Relaxed point defects in Si3N4 (P31c)

Each is one defect in a periodic cell, named by the atoms that it adds and removes. Nearby atoms may have rearranged, and its site needn't be the most stable one. Unless it was free, the lattice is the bulk crystal's, which may come from another functional.

N in place of one Si atom (N49Si35, charge -2, atomic moments summing to 0.7 μB), loosely relaxed in r2SCAN:
84
Lattice="3.8762 -6.7138 5.6191 -7.7524 0 5.6191 -3.8762 -6.7138 -5.6191" pbc="T T T"
N -3.85 -6.759 -3.986
N -2.648 -8.88 -2.624
N -6.362 -6.748 -2.56
N -2.599 -4.624 -2.617
N -4.972 -9.358 -1.255
N -8.809 -6.405 -1.253
N -1.014 -6.323 -1.273
N -1.15 -2.666 -1.279
Si -3.497 -8.407 -1.203
N -3.885 -6.704 -1.184
Si -5.52 -6.129 -1.168
Si -2.575 -5.567 -1.186
N -5.666 -4.404 -1.171
N -1.3 -9.506 -0.079
Si -6.155 -9.611 -0.003
Si -7.969 -7.264 -0.007
Si -5.253 -3.27 0.027
Si -2.307 -2.886 0.007
N -2.424 -8.583 0.134
Si -0.253 -7.12 0.051
N -6.322 -6.749 0.229
N -2.68 -4.576 0.219
N -5.557 -9.037 1.538
N -8.762 -7.051 1.538
N -1.681 -2.321 1.541
Si 0.239 -11.733 1.649
Si -10.303 -7.868 1.623
Si -5.503 -7.301 1.647
N -1.047 -6.92 1.58
N -5.018 -4.08 1.555
Si -1.621 -0.557 1.646
Si -2.521 -7.807 1.671
N -3.877 -6.712 1.656
Si -3.554 -5.008 1.65
N -1.211 -11.041 1.765
N -7.74 -4.478 2.456
N 0.023 -4.495 2.489
N -3.901 -11.192 2.561
Si -4.114 -12.878 2.84
Si -2.301 -10.566 2.842
Si -5.246 -10.17 2.829
Si -7.975 -6.157 2.8
Si 1.633 -3.871 2.797
Si -6.183 -3.826 2.793
Si -9.109 -3.46 2.784
Si -1.308 -3.454 2.811
Si -0.195 -6.167 2.864
N -6.509 -11.334 3.016
N -2.7 -8.851 3.031
N -6.331 -6.695 3.031
N -2.62 -4.595 3.039
N -6.548 -2.147 3.015
N 1.344 -6.903 3.054
N 2.388 -4.62 4.019
N -5.558 -4.398 4.31
N -5.111 -9.303 4.35
N -1.031 -6.402 4.378
Si 2.254 -6.182 4.396
Si -6.504 -12.305 4.461
Si -3.601 -8.423 4.457
N -3.884 -6.71 4.462
Si -5.51 -6.126 4.453
Si -2.558 -5.589 4.467
Si -7.433 -1.737 4.45
N -0.017 -8.959 5.329
N -3.841 -2.23 5.257
N -7.833 -8.794 5.379
Si -6.286 -9.612 5.626
Si -0.212 -7.265 5.641
Si -5.194 -3.263 5.568
N -6.592 -11.287 5.837
N -2.653 -8.813 5.844
N 1.43 -6.771 5.827
N -2.67 -4.58 5.845
N -6.477 -2.134 5.809
N -6.334 -6.688 5.853
N -5.564 -9.053 7.12
N -5.028 -4.064 7.062
N -1.04 -7.02 7.168
Si -2.58 -7.821 7.267
Si -5.54 -7.326 7.27
N -3.911 -6.715 7.274
Si -3.607 -5.002 7.28
N -3.868 -6.789 10.08

N in place of one Si atom (N49Si35, charge -4, atomic moments summing to 0.7 μB), loosely relaxed in r2SCAN:
84
Lattice="3.8762 -6.7138 5.6191 -7.7524 0 5.6191 -3.8762 -6.7138 -5.6191" pbc="T T T"
N -3.911 -6.725 -3.993
N -2.696 -8.798 -2.575
N -6.392 -6.725 -2.564
N -2.618 -4.641 -2.599
N -1.672 -11.239 -1.269
N -5.047 -9.348 -1.267
N -1.067 -6.379 -1.258
N -3.952 -6.682 -1.196
N -8.8 -6.442 -1.242
Si -5.563 -6.123 -1.16
Si -2.622 -5.599 -1.167
N -5.706 -4.402 -1.176
N -1.18 -2.668 -1.246
Si -3.557 -8.417 -1.12
Si -6.181 -9.628 -0.005
Si -7.988 -7.29 0.02
Si -0.361 -7.297 0.034
Si -5.283 -3.289 0.044
Si -2.341 -2.902 0.039
N -2.6 -8.629 0.18
N -6.353 -6.754 0.248
N -2.735 -4.59 0.235
N -8.801 -7.038 1.546
Si 0.215 -11.696 1.641
N -5.598 -9.049 1.552
Si -2.57 -7.87 1.621
N -1.032 -7.069 1.593
N -5.067 -4.086 1.586
N -1.735 -2.319 1.561
N -1.151 -10.853 1.72
Si -10.365 -7.839 1.663
Si -5.521 -7.309 1.669
N -3.915 -6.704 1.714
Si -3.596 -5.022 1.686
Si -1.669 -0.576 1.657
N -0.107 -4.525 2.374
N -3.891 -11.193 2.514
N -7.764 -4.485 2.515
Si -4.148 -12.862 2.828
Si -2.297 -10.532 2.806
Si -5.26 -10.188 2.831
Si -8.013 -6.177 2.836
Si -0.212 -6.108 2.806
Si -9.138 -3.47 2.827
Si -1.308 -3.501 2.808
Si -6.201 -3.838 2.863
N -6.41 -11.494 2.986
N -2.705 -8.844 3.049
N -6.58 -2.152 3.049
N 1.354 -6.834 3.076
N -6.356 -6.684 3.051
N -2.722 -4.569 3.079
Si -9.268 -10.081 3.234
N -7.78 -9.303 3.783
N -5 -9.405 4.366
N -1.065 -6.426 4.357
Si 2.205 -6.127 4.437
Si -2.586 -5.608 4.447
N -5.606 -4.407 4.414
Si -6.481 -12.353 4.482
Si -3.578 -8.432 4.456
N -3.924 -6.729 4.497
Si -5.563 -6.155 4.509
Si -7.468 -1.731 4.484
N -7.583 -8.835 5.054
N -0.049 -8.979 5.336
N -3.883 -2.252 5.298
Si -6.165 -9.655 5.619
Si -0.25 -7.275 5.622
Si -5.233 -3.273 5.699
N -6.537 -11.318 5.848
N 1.39 -6.791 5.839
N -2.675 -4.607 5.839
N -2.67 -8.825 5.87
N -6.405 -6.714 5.89
N -6.512 -2.117 5.851
N -5.602 -9.058 7.158
N -1.064 -7.043 7.17
N -4.905 -3.974 7.238
Si -2.603 -7.839 7.284
Si -5.586 -7.308 7.29
N -3.937 -6.734 7.272
Si -3.56 -5.041 7.27
N -3.904 -6.774 10.087

Si in place of one N atom (N47Si37, charge +1), loosely relaxed in r2SCAN:
84
Lattice="3.8762 -6.7138 5.6191 -7.7524 0 5.6191 -3.8762 -6.7138 -5.6191" pbc="T T T"
Si -3.874 -6.714 -3.497
N -2.495 -8.982 -2.527
N -6.525 -6.774 -2.529
N -2.602 -4.386 -2.528
N -3.874 -6.714 -1.573
N -5.013 -9.361 -1.329
N -1.013 -6.373 -1.328
N -5.599 -4.406 -1.33
N -1.675 -11.159 -1.231
Si -3.532 -8.489 -1.243
N -8.823 -6.394 -1.229
Si -5.582 -6.124 -1.242
Si -2.509 -5.529 -1.242
N -1.126 -2.586 -1.23
Si -1.356 -9.904 -0.065
Si -7.898 -7.301 -0.065
Si -2.372 -2.937 -0.064
Si -6.14 -9.632 -0.022
Si -0.216 -7.216 -0.022
Si -5.268 -3.295 -0.022
N -2.65 -8.758 0.173
N -6.259 -6.753 0.172
N -2.717 -4.63 0.173
N -1.175 -10.543 1.531
N -5.568 -9.035 1.514
N -8.542 -7.136 1.531
N -1.019 -7.021 1.515
N -5.038 -4.086 1.516
N -1.905 -2.462 1.532
Si -2.556 -7.818 1.623
Si -5.493 -7.306 1.623
N -3.876 -6.713 1.554
Si -3.579 -5.017 1.624
Si 0.319 -11.348 1.693
Si -9.984 -8.032 1.692
Si -1.959 -0.765 1.691
N -3.901 -11.176 2.483
N -7.725 -4.461 2.483
N 0.002 -4.507 2.482
Si -4.222 -12.844 2.82
Si -2.351 -10.472 2.782
Si -5.244 -10.138 2.812
Si -7.892 -6.155 2.782
Si -0.226 -6.19 2.813
Si 1.607 -3.951 2.819
Si -6.155 -3.816 2.814
Si -1.382 -3.517 2.783
Si -9.009 -3.348 2.82
N -2.708 -8.805 3.022
N -6.269 -6.678 3.021
N -2.647 -4.661 3.022
N -6.492 -11.336 3.059
N 1.436 -6.672 3.058
N -6.569 -2.136 3.06
N -5.046 -9.291 4.318
N -1.056 -6.439 4.321
N -5.522 -4.412 4.32
Si -6.453 -12.268 4.543
Si -3.576 -8.401 4.453
N -3.875 -6.715 4.482
Si 2.225 -6.169 4.54
Si -5.484 -6.13 4.453
Si -2.563 -5.614 4.453
Si -7.398 -1.703 4.542
N -0.057 -8.984 5.233
N -7.748 -8.886 5.236
N -3.82 -2.274 5.234
Si -6.172 -9.51 5.595
Si -0.303 -7.308 5.597
Si -5.147 -3.327 5.596
N -2.664 -8.847 5.841
N -6.327 -6.698 5.841
N -2.634 -4.6 5.841
N -6.528 -11.176 5.857
N 1.317 -6.78 5.855
N -6.413 -2.186 5.854
N -5.546 -8.972 7.144
N -1.084 -7.034 7.145
N -4.992 -4.137 7.145
Si -2.595 -7.863 7.276
Si -5.508 -7.249 7.276
N -3.874 -6.715 7.322
Si -3.52 -5.033 7.276
N -3.875 -6.713 10.302

Si in place of one N atom (N47Si37, charge +3), loosely relaxed in r2SCAN:
84
Lattice="3.8762 -6.7138 5.6191 -7.7524 0 5.6191 -3.8762 -6.7138 -5.6191" pbc="T T T"
N -3.873 -6.707 -3.947
N -6.334 -6.673 -2.582
N -2.603 -4.554 -2.581
N -2.609 -8.819 -2.51
N -1.589 -11.163 -1.325
N -1.02 -6.366 -1.285
N -5.618 -4.366 -1.295
N -1.139 -2.591 -1.27
N -4.996 -9.249 -1.248
N -3.864 -6.646 -1.165
N -8.783 -6.325 -1.239
Si -5.502 -6.105 -1.158
Si -3.481 -8.339 -1.054
Si -2.536 -5.544 -1.147
Si -0.774 -10.338 -0.096
Si -6.199 -9.482 -0.02
Si -7.983 -7.224 0.031
Si -0.214 -7.203 -0.022
Si -5.224 -3.258 -0.004
Si -2.266 -2.885 0.01
N -6.331 -6.718 0.216
N -2.629 -4.555 0.241
Si -4.071 -11.261 0.48
N -1.16 -10.819 1.525
N -5.537 -8.985 1.529
Si -2.606 -7.804 1.505
N -8.797 -6.96 1.538
N -1.051 -7.006 1.484
N -5.025 -4.057 1.524
N -1.667 -2.287 1.54
Si -5.499 -7.224 1.65
Si -3.548 -4.958 1.649
Si 0.312 -11.747 1.742
Si -10.298 -7.825 1.687
N -3.882 -6.652 1.657
Si -1.625 -0.57 1.656
N -3.911 -11.181 2.379
N 0.032 -4.452 2.549
N -7.734 -4.439 2.489
Si -2.265 -10.475 2.797
Si -5.283 -10.076 2.844
Si -0.225 -6.157 2.775
Si -7.964 -6.121 2.809
Si -6.161 -3.788 2.802
Si 1.612 -3.789 2.82
Si -9.069 -3.402 2.82
Si -1.312 -3.392 2.828
Si -4.097 -12.927 2.859
N -2.698 -8.819 2.93
N -6.512 -11.267 3.039
N -6.33 -6.67 3.034
N 1.406 -6.717 3.01
N -2.614 -4.537 3.043
N -6.517 -2.096 3.022
N -1.031 -6.412 4.329
N -5.547 -4.364 4.339
Si -6.468 -12.292 4.43
N -4.98 -9.325 4.353
Si -3.519 -8.359 4.413
Si 2.248 -6.194 4.411
Si -5.503 -6.092 4.445
Si -2.556 -5.565 4.415
N -3.867 -6.666 4.454
Si -7.415 -1.699 4.463
N 0.027 -8.972 5.289
N -7.723 -8.881 5.261
N -3.897 -2.199 5.3
Si -6.122 -9.481 5.628
Si -0.222 -7.323 5.588
Si -5.248 -3.242 5.618
N -6.796 -11.173 5.773
N -2.591 -8.767 5.799
N -6.314 -6.717 5.827
N 1.402 -6.699 5.842
N -2.473 -4.538 5.88
N -6.512 -2.094 5.872
N -1.017 -6.956 7.128
N -5.002 -4.059 7.137
N -5.518 -8.995 7.152
Si -2.563 -7.807 7.249
Si -5.488 -7.256 7.249
N -3.858 -6.666 7.258
Si -3.547 -4.976 7.266
N -3.869 -6.718 10.077

Si in place of one N atom (N47Si37, charge +5), loosely relaxed in r2SCAN:
84
Lattice="3.8762 -6.7138 5.6191 -7.7524 0 5.6191 -3.8762 -6.7138 -5.6191" pbc="T T T"
N -3.864 -6.817 -4.01
N -2.661 -8.885 -2.563
N -6.349 -6.687 -2.609
N -2.53 -4.639 -2.627
N -5.534 -4.375 -1.437
N -1.291 -2.531 -1.367
N -5.088 -9.308 -1.284
N -1.037 -6.452 -1.277
N -8.837 -6.446 -1.342
N -1.735 -11.119 -1.202
Si -3.611 -8.405 -1.168
N -3.904 -6.702 -1.2
Si -5.527 -6.106 -1.206
Si -2.564 -5.644 -1.167
Si -5.272 -3.287 -0.152
Si -8.017 -7.226 -0.05
Si -6.212 -9.584 0.011
Si -0.283 -7.309 0.025
Si -2.247 -2.971 0.094
Si -1.505 -10.031 0.19
N -2.705 -8.781 0.216
N -6.388 -6.677 0.198
N -2.633 -4.6 0.192
N -4.958 -3.978 1.423
N -5.572 -9.015 1.522
N -9.027 -6.825 1.484
N -1.721 -2.318 1.549
Si -10.405 -8.027 1.618
Si -2.651 -7.814 1.636
Si -5.539 -7.292 1.596
N -1.074 -7.035 1.559
N -3.932 -6.672 1.62
Si -10.513 -5.544 1.556
Si -3.566 -5.007 1.615
Si -1.643 -0.572 1.668
N -7.642 -4.561 2.427
N -3.93 -11.199 2.463
N 0.004 -4.47 2.514
Si -2.345 -10.515 2.622
Si -6.088 -3.822 2.744
Si -4.105 -12.88 2.787
Si -5.256 -10.13 2.806
Si -7.964 -6.236 2.839
Si -0.376 -6.088 2.799
Si -8.923 -3.579 2.767
Si -1.369 -3.447 2.849
Si 1.576 -3.835 2.857
N -6.555 -11.278 3
N -2.732 -8.847 2.995
N -6.368 -6.789 3.017
N -2.624 -4.63 2.995
N -6.629 -2.176 2.958
N 1.333 -6.849 3.098
Si 1.101 -8.564 3.448
N -5.535 -4.428 4.274
Si -6.448 -12.297 4.352
N -5.095 -9.332 4.399
Si -3.608 -8.421 4.418
N -3.914 -6.728 4.446
N -1.074 -6.378 4.351
Si -5.532 -6.167 4.401
Si -2.631 -5.581 4.447
Si -7.392 -1.658 4.402
Si 2.269 -6.079 4.554
N 0.106 -8.899 4.942
N -3.943 -2.213 5.409
N -7.862 -9.021 5.458
Si -6.296 -9.637 5.609
Si -0.248 -7.147 5.619
Si -5.242 -3.342 5.604
N -6.505 -11.334 5.794
N -2.611 -8.822 5.768
N -6.376 -6.754 5.811
N -2.725 -4.557 5.811
N -6.589 -2.231 5.787
N 1.417 -6.74 5.855
N -1.009 -7.093 7.138
Si -2.555 -7.861 7.205
Si -5.483 -7.183 7.166
N -3.869 -6.722 7.245
Si -3.578 -4.993 7.236
N -5.101 -4.174 7.154
N -5.802 -9.006 7.379
N -3.897 -6.707 10.04

Si in place of one N atom (N47Si37, charge -1), loosely relaxed in r2SCAN:
84
Lattice="3.8762 -6.7138 5.6191 -7.7524 0 5.6191 -3.8762 -6.7138 -5.6191" pbc="T T T"
N -3.853 -6.736 -4.002
N -2.668 -8.849 -2.652
N -6.321 -6.656 -2.619
N -2.563 -4.619 -2.594
N -5.269 -9.166 -1.46
N -1.474 -11.184 -1.394
Si -3.666 -8.373 -1.303
N -8.778 -6.415 -1.279
N -1.022 -6.423 -1.266
N -1.156 -2.621 -1.295
N -3.884 -6.653 -1.232
Si -5.508 -6.103 -1.184
Si -2.544 -5.591 -1.166
N -5.556 -4.379 -1.244
Si -1.254 -10.096 -0.012
Si -6.211 -9.568 -0.048
Si -7.97 -7.257 -0.005
Si -0.226 -7.284 0.017
Si -5.23 -3.247 0.012
Si -2.315 -2.885 -0.033
N -6.328 -6.723 0.203
N -2.668 -4.572 0.209
Si -3.235 -9.494 0.432
N -8.778 -7.01 1.524
N -1.038 -7 1.532
N -5.023 -4.073 1.536
N -1.679 -2.302 1.466
N -1.054 -10.856 1.603
N -5.701 -9.01 1.566
Si -10.299 -7.852 1.603
Si -5.523 -7.279 1.642
Si -3.57 -5.015 1.633
Si -1.622 -0.563 1.62
Si 0.377 -11.763 1.66
Si -2.573 -7.863 1.718
N -3.902 -6.692 1.692
N -7.729 -4.48 2.491
N -3.864 -11.145 2.622
N 0.003 -4.457 2.554
Si -4.083 -12.84 2.823
Si -2.251 -10.482 2.831
Si -5.25 -10.129 2.835
Si -7.976 -6.166 2.817
Si -0.225 -6.156 2.818
Si -6.164 -3.821 2.806
Si 1.602 -3.823 2.818
Si -9.072 -3.443 2.799
Si -1.393 -3.423 2.758
N -6.489 -11.323 3.021
N -6.335 -6.685 3.035
N 1.412 -6.721 3.019
N -2.628 -4.618 3.003
N -6.525 -2.135 3.035
N -2.538 -8.795 3.2
N -5.56 -4.403 4.335
Si -6.43 -12.314 4.445
N -5.031 -9.299 4.355
N -1.027 -6.388 4.354
Si 2.284 -6.161 4.411
Si -2.56 -5.581 4.443
Si -7.429 -1.722 4.447
Si -3.545 -8.4 4.513
N -3.878 -6.701 4.489
Si -5.51 -6.136 4.456
N -7.721 -8.959 5.317
N -0.005 -8.926 5.307
N -3.916 -2.223 5.297
Si -6.158 -9.61 5.629
Si -0.21 -7.235 5.621
Si -5.232 -3.277 5.607
N -6.501 -11.307 5.839
N -6.331 -6.733 5.842
N 1.437 -6.709 5.812
N -2.668 -4.552 5.815
N -6.514 -2.138 5.82
N -2.641 -8.825 5.906
N -5.534 -9.029 7.149
N -5.038 -4.097 7.126
N -1.016 -6.98 7.157
Si -2.543 -7.811 7.29
Si -5.5 -7.292 7.257
N -3.87 -6.696 7.278
Si -3.557 -4.99 7.254
N -3.847 -6.748 10.071

Si in place of one N atom (N47Si37, charge -3), loosely relaxed in r2SCAN:
84
Lattice="3.8762 -6.7138 5.6191 -7.7524 0 5.6191 -3.8762 -6.7138 -5.6191" pbc="T T T"
N -3.855 -6.728 -4
N -2.63 -8.82 -2.625
N -6.328 -6.635 -2.631
N -2.583 -4.613 -2.595
N -5.264 -9.058 -1.506
N -1.502 -11.135 -1.333
N -8.763 -6.432 -1.27
N -1.001 -6.386 -1.279
N -5.565 -4.39 -1.253
N -1.143 -2.633 -1.288
Si -3.567 -8.409 -1.167
N -3.865 -6.668 -1.22
Si -5.492 -6.13 -1.183
Si -2.539 -5.602 -1.171
Si -6.02 -9.687 0.018
Si -7.93 -7.308 -0.004
Si -0.319 -7.323 0.043
Si -5.228 -3.267 0.01
Si -2.313 -2.894 -0.031
Si -1.493 -9.907 0.068
N -6.315 -6.717 0.211
N -2.666 -4.575 0.203
Si -3.701 -9.889 0.452
Si -2.588 -8.042 1.451
N -8.759 -7.007 1.518
N -5.008 -4.09 1.541
N -1.68 -2.303 1.457
Si 0.344 -11.741 1.647
N -1.083 -10.831 1.594
Si -10.284 -7.842 1.622
N -1.039 -6.96 1.569
N -3.879 -6.747 1.637
Si -3.547 -5.068 1.628
Si -1.619 -0.569 1.629
N -5.841 -8.982 1.709
Si -5.511 -7.288 1.652
N -7.733 -4.464 2.477
N -3.892 -11.134 2.584
N -0.001 -4.424 2.601
Si -4.096 -12.843 2.823
Si -2.263 -10.47 2.815
Si -7.965 -6.155 2.808
Si -0.238 -6.131 2.829
Si -6.156 -3.837 2.816
Si -9.085 -3.447 2.801
Si -1.393 -3.389 2.788
Si -5.301 -10.121 2.882
Si 1.6 -3.795 2.866
N -6.495 -11.369 3.03
N 1.412 -6.692 3.04
N -6.32 -6.629 3.025
N -2.627 -4.618 3.006
N -6.521 -2.143 3.032
N -2.563 -8.802 3.126
N -5.024 -9.34 4.402
N -1.04 -6.389 4.37
Si 2.282 -6.11 4.432
Si -2.592 -5.607 4.438
N -5.572 -4.402 4.359
Si -6.424 -12.332 4.469
Si -3.538 -8.417 4.459
N -3.902 -6.732 4.462
Si -5.529 -6.142 4.476
Si -7.414 -1.726 4.457
N -7.754 -8.984 5.31
N -0.004 -8.933 5.306
N -3.821 -2.266 5.329
Si -6.203 -9.616 5.642
Si -0.215 -7.237 5.62
Si -5.16 -3.282 5.629
N -6.363 -6.76 5.84
N 1.432 -6.71 5.82
N -2.821 -4.617 5.802
N -6.465 -2.124 5.818
N -6.487 -11.321 5.853
N -2.635 -8.83 5.879
N -5.581 -9.032 7.171
N -1.026 -6.994 7.161
N -5.06 -4.102 7.166
Si -2.561 -7.827 7.277
Si -5.543 -7.296 7.263
N -3.9 -6.732 7.291
Si -3.601 -5.022 7.271
N -3.855 -6.751 10.085

Si in place of one N atom (N47Si37, charge +4, atomic moments summing to 0.6 μB), loosely relaxed in r2SCAN:
84
Lattice="3.8762 -6.7138 5.6191 -7.7524 0 5.6191 -3.8762 -6.7138 -5.6191" pbc="T T T"
N -3.869 -6.699 -3.951
N -6.328 -6.699 -2.578
N -2.598 -4.547 -2.579
N -2.602 -8.803 -2.51
N -1.619 -11.147 -1.312
N -1.014 -6.363 -1.283
N -5.657 -4.372 -1.322
N -1.112 -2.587 -1.274
N -4.941 -9.288 -1.215
N -3.859 -6.642 -1.165
N -8.785 -6.339 -1.227
Si -5.493 -6.109 -1.156
Si -2.527 -5.546 -1.151
Si -3.454 -8.333 -1.038
Si -0.782 -10.328 -0.093
Si -6.153 -9.45 -0.003
Si -7.971 -7.239 0.048
Si -0.216 -7.197 -0.015
Si -5.233 -3.28 -0.028
Si -2.222 -2.908 0.012
N -6.321 -6.724 0.215
N -2.601 -4.567 0.246
N -1.161 -10.824 1.517
Si -2.608 -7.802 1.488
N -8.787 -6.952 1.542
N -1.05 -6.999 1.502
N -5.02 -4.055 1.505
N -1.66 -2.286 1.544
N -5.542 -8.966 1.551
Si -3.542 -4.955 1.637
Si -1.611 -0.571 1.65
Si 0.313 -11.738 1.745
Si -10.289 -7.812 1.689
Si -5.496 -7.21 1.66
N -3.877 -6.643 1.662
N -3.954 -11.205 2.33
N -7.721 -4.424 2.489
N 0.037 -4.436 2.527
Si -2.289 -10.482 2.749
Si -7.959 -6.108 2.813
Si -0.21 -6.125 2.757
Si -6.146 -3.777 2.791
Si 1.607 -3.767 2.827
Si -9.064 -3.399 2.819
Si -1.295 -3.38 2.84
Si -4.066 -12.926 2.919
Si -5.293 -10.055 2.85
N -2.714 -8.827 2.911
N -6.515 -11.262 3.048
N -6.327 -6.655 3.039
N 1.401 -6.71 3.019
N -2.615 -4.518 3.043
N -6.471 -2.062 2.999
N -5.528 -4.352 4.332
Si -6.467 -12.285 4.446
N -4.971 -9.335 4.365
Si -3.521 -8.366 4.396
N -1.008 -6.346 4.379
Si 2.247 -6.174 4.415
Si -5.516 -6.081 4.448
Si -2.6 -5.565 4.372
N -3.876 -6.672 4.451
Si -7.395 -1.68 4.452
N 0.048 -9.023 5.267
N -7.72 -8.876 5.27
N -3.866 -2.216 5.306
Si -0.169 -7.396 5.525
Si -6.123 -9.481 5.636
Si -5.241 -3.23 5.612
N -6.792 -11.167 5.777
N -2.551 -8.732 5.774
N -6.318 -6.703 5.834
N 1.401 -6.709 5.836
N -2.431 -4.565 5.912
N -6.49 -2.069 5.859
Si -0.653 -5.037 6.241
N -1.011 -6.792 7.045
N -5.008 -4.043 7.137
N -5.507 -8.987 7.153
Si -2.587 -7.786 7.221
Si -5.502 -7.254 7.252
N -3.869 -6.652 7.253
Si -3.587 -4.965 7.309
N -3.87 -6.704 10.068

Si in place of one N atom (N47Si37, charge +2, atomic moments summing to 0.4 μB), loosely relaxed in r2SCAN:
84
Lattice="3.8762 -6.7138 5.6191 -7.7524 0 5.6191 -3.8762 -6.7138 -5.6191" pbc="T T T"
N -3.861 -6.722 -3.948
N -6.333 -6.664 -2.582
N -2.594 -4.561 -2.586
N -2.601 -8.831 -2.483
N -1.538 -11.204 -1.36
N -1.027 -6.362 -1.283
N -8.775 -6.311 -1.253
N -5.59 -4.351 -1.269
N -1.147 -2.591 -1.27
N -5.004 -9.258 -1.234
N -3.871 -6.632 -1.171
Si -5.508 -6.096 -1.156
Si -2.542 -5.537 -1.146
Si -3.485 -8.334 -1.018
Si -0.856 -10.329 -0.065
Si -6.214 -9.54 -0.014
Si -7.984 -7.215 0.02
Si -0.226 -7.204 -0.02
Si -5.213 -3.231 0.012
Si -2.279 -2.87 0.015
N -6.342 -6.694 0.221
N -2.646 -4.541 0.236
Si -3.609 -11.036 0.43
N -5.528 -8.99 1.511
Si -2.621 -7.769 1.499
N -8.801 -6.964 1.537
N -1.056 -6.985 1.479
N -5.026 -4.041 1.536
N -1.663 -2.284 1.544
N -1.125 -10.845 1.574
Si -5.515 -7.23 1.644
Si 0.344 -11.766 1.724
Si -10.294 -7.843 1.701
N -3.908 -6.63 1.667
Si -3.553 -4.945 1.658
Si -1.621 -0.564 1.664
N -3.849 -11.165 2.385
N -7.737 -4.444 2.486
N 0.029 -4.459 2.567
Si -4.099 -12.902 2.827
Si -2.245 -10.462 2.831
Si -5.256 -10.103 2.805
Si -0.243 -6.168 2.796
Si -7.973 -6.123 2.809
Si -6.167 -3.793 2.808
Si 1.608 -3.802 2.824
Si -9.071 -3.403 2.815
Si -1.313 -3.394 2.839
N -2.693 -8.808 2.921
N -6.495 -11.287 3.002
N -6.345 -6.68 3.034
N 1.392 -6.744 3.011
N -2.612 -4.538 3.042
N -6.533 -2.11 3.029
N -4.995 -9.339 4.331
N -1.067 -6.448 4.311
N -5.563 -4.372 4.341
Si -6.467 -12.29 4.411
Si -3.532 -8.362 4.405
N -3.884 -6.678 4.445
Si 2.267 -6.224 4.393
Si -5.51 -6.103 4.442
Si -2.566 -5.566 4.432
Si -7.411 -1.715 4.475
N -7.758 -8.89 5.276
N 0.028 -8.931 5.31
N -3.9 -2.186 5.3
Si -6.148 -9.504 5.608
Si -0.242 -7.261 5.607
Si -5.232 -3.252 5.622
N -6.79 -11.189 5.761
N -2.61 -8.775 5.801
N -6.324 -6.732 5.821
N 1.413 -6.669 5.847
N -2.657 -4.536 5.825
N -6.511 -2.113 5.884
N -5.535 -9.012 7.137
N -5.026 -4.066 7.146
Si -5.502 -7.275 7.243
N -1.032 -6.994 7.154
Si -3.567 -4.987 7.24
Si -2.57 -7.815 7.255
N -3.879 -6.684 7.264
N -3.853 -6.738 10.075

Si in place of one N atom (N47Si37, charge -2, atomic moments summing to 0.4 μB), loosely relaxed in r2SCAN:
84
Lattice="3.8762 -6.7138 5.6191 -7.7524 0 5.6191 -3.8762 -6.7138 -5.6191" pbc="T T T"
N -3.847 -6.73 -4.004
N -2.633 -8.827 -2.641
N -6.317 -6.636 -2.63
N -2.568 -4.612 -2.597
N -5.276 -9.087 -1.51
N -1.478 -11.16 -1.371
Si -3.621 -8.385 -1.255
N -8.764 -6.426 -1.276
N -1.002 -6.394 -1.276
N -5.547 -4.378 -1.252
N -1.142 -2.623 -1.297
N -3.867 -6.655 -1.231
Si -5.494 -6.11 -1.186
Si -2.534 -5.593 -1.17
Si -1.385 -10.025 0.024
Si -6.084 -9.623 -0.016
Si -7.939 -7.284 -0.009
Si -0.275 -7.294 0.032
Si -5.221 -3.252 0.009
Si -2.307 -2.885 -0.038
N -6.313 -6.715 0.205
N -2.66 -4.568 0.203
Si -3.504 -9.707 0.431
N -8.757 -7.002 1.517
N -5.007 -4.077 1.536
N -1.67 -2.298 1.453
N -1.068 -10.845 1.598
Si -2.578 -7.949 1.563
Si -10.279 -7.84 1.606
Si -5.512 -7.275 1.648
N -1.031 -6.977 1.557
Si -3.552 -5.04 1.627
Si -1.615 -0.562 1.62
Si 0.367 -11.75 1.652
N -5.778 -8.988 1.65
N -3.886 -6.717 1.658
N -7.724 -4.464 2.479
N -3.874 -11.133 2.616
N 0.009 -4.432 2.577
Si -4.084 -12.836 2.823
Si -2.253 -10.469 2.825
Si -7.964 -6.151 2.808
Si -0.225 -6.136 2.826
Si -6.151 -3.824 2.808
Si 1.611 -3.805 2.835
Si -9.074 -3.441 2.795
Si -1.391 -3.402 2.764
Si -5.272 -10.12 2.865
N -6.486 -11.344 3.027
N 1.419 -6.702 3.025
N -6.322 -6.646 3.029
N -2.621 -4.616 3
N -6.515 -2.135 3.03
N -2.548 -8.79 3.152
N -5.557 -4.397 4.346
N -5.034 -9.305 4.38
N -1.025 -6.385 4.361
Si 2.291 -6.137 4.417
Si -2.567 -5.59 4.438
Si -7.412 -1.722 4.45
Si -6.42 -12.322 4.458
Si -3.538 -8.401 4.48
N -3.884 -6.709 4.473
Si -5.514 -6.133 4.465
N -7.76 -8.97 5.323
N 0.002 -8.924 5.303
N -3.843 -2.247 5.318
Si -6.19 -9.605 5.635
Si -0.206 -7.23 5.62
Si -5.179 -3.273 5.615
N -6.492 -11.309 5.843
N -6.347 -6.747 5.836
N 1.442 -6.705 5.812
N -2.726 -4.585 5.811
N -6.474 -2.126 5.814
N -2.632 -8.822 5.885
N -5.037 -4.098 7.142
N -5.561 -9.026 7.158
N -1.014 -6.983 7.158
Si -2.545 -7.816 7.28
Si -5.517 -7.29 7.255
N -3.879 -6.712 7.281
Si -3.568 -5.004 7.26
N -3.844 -6.748 10.076
